YZn3PAs2 (P-6m2)

The formula and the starting structure were drawn at random, so another structure may well be more stable.

VASP relaxed the cell in LDA, with PBE PAW potentials (P, Zn, As, Y_sv), a 450 eV cutoff, Gaussian smearing of 0.02 eV. That geometry also served for the hybrid HSE06@PBE (GPAW). A copy was also relaxed with the machine-learned potential PET-OMAD-S.

Computing times, on virtual CPUs of a shared server
Method | k-points | One run
LDA (VASP) | 7×7×3 | not given
HSE06@PBE (GPAW) | 4×4×2 | 3 min on 2 CPUs
PET-OMAD-S | n/a | under 1 s on 1 CPU
One run is the wall time to compute the 7-atom cell from scratch, at fixed geometry with those k-points, plus any analysis of its bands, orbitals and charges, which differs between methods.

A machine-learned potential finds that this structure, once disturbed, distorts and gains at least 6 meV per atom. The formation energy's elemental references include orthorhombic P.

{"space_group": "P-6m2 (No. 187)", "abc_angstrom": [4.391, 4.391, 10.291], "angles": [90, 90, 120], "sites": [["P", "1a", 0, 0, 0], ["Zn", "2g", 0, 0, 0.2346], ["Zn", "1f", 0.6667, 0.3333, 0.5], ["As", "2i", 0.6667, 0.3333, 0.28], ["Y", "1e", 0.6667, 0.3333, 0]]}

Y has 2 As at 2.88 and 3 P at 2.53 Å.

Property | Method and value
Band gap (eV) | LDA gives 0.53, HSE06@PBE gives 1.38
Formation energy (eV/atom) | LDA gives −0.295, PET-OMAD-S gives −0.326
Volume per atom (Å³) | LDA gives 24.54, PET-OMAD-S gives 25.30
Harmonic-mean electron mass (m_e) | LDA gives 0.085
Harmonic-mean hole mass (m_e) | LDA gives 0.13
Highest TO phonon at Γ (cm⁻¹) | LDA gives 393, PET-OMAD-S gives 385

In LDA the gap is indirect; the valence edge is mainly As p; the conduction edge is mainly Zn s and As s. mBJ in the program VASP has no result, as it failed a test of convergence.

At 0 K, LDA finds it unstable against strain.